Relaxed surfaces of ScAlCu2Cr8S16 (P-4m2)

Miller indices refer to the conventional cell with roughly a = 7.1 Å, c = 10.0 Å. A slab's termination, or an adsorbate's site, needn't be the most stable one. Unless it was free, the lattice is the bulk crystal's, which may come from another functional.

A (001) slab (2 Al, 16 Cr, 4 Cu, 32 S and 2 Sc atoms), relaxed in r2SCAN with the first 28 atoms held:
56
Lattice="7.0708 0 0 0 7.0708 0 0 0 33.9257" pbc="T T F"
S 1.664 3.535 12.612
S 5.407 3.535 12.612
S 1.654 0 12.691
S 5.416 0 12.691
Cr 0 1.712 12.75
Cr 0 5.359 12.75
Al 3.535 3.535 13.902
Cr 1.712 0 15.055
Cr 5.359 0 15.055
S 0 1.654 15.113
S 0 5.416 15.113
S 3.535 1.664 15.192
S 3.535 5.407 15.192
Cu 0 3.535 16.452
S 1.949 0 17.474
S 5.122 0 17.474
Cr 3.535 1.828 17.657
Cr 3.535 5.243 17.657
S 1.878 3.535 17.77
S 5.193 3.535 17.77
Sc 0 0 18.914
S 3.535 1.878 20.058
S 3.535 5.193 20.058
Cr 1.828 3.535 20.172
Cr 5.243 3.535 20.172
S 0 1.949 20.354
S 0 5.122 20.354
Cu 3.535 0 21.376
S 1.989 0 7.343
S 5.082 0 7.343
Cr 3.535 1.781 7.835
S 1.931 3.535 7.787
S 5.14 3.535 7.787
Cr 3.535 5.29 7.835
Sc 0 0 8.698
S 3.535 1.889 10.135
S 3.535 5.182 10.135
Cr 1.806 3.535 10.154
Cr 5.265 3.535 10.154
S 0 1.913 10.321
S 0 5.158 10.321
Cu 3.535 0 11.391
S 1.651 0 22.615
S 5.42 0 22.615
S 1.668 3.535 22.685
S 5.403 3.535 22.685
Cr 0 1.69 22.753
Cr 0 5.381 22.753
Al 3.535 3.535 24.048
Cu 0 3.535 24.807
Cr 1.812 0 24.899
Cr 5.258 0 24.899
S 0 1.48 25.245
S 0 5.591 25.245
S 3.535 1.624 25.264
S 3.535 5.447 25.264
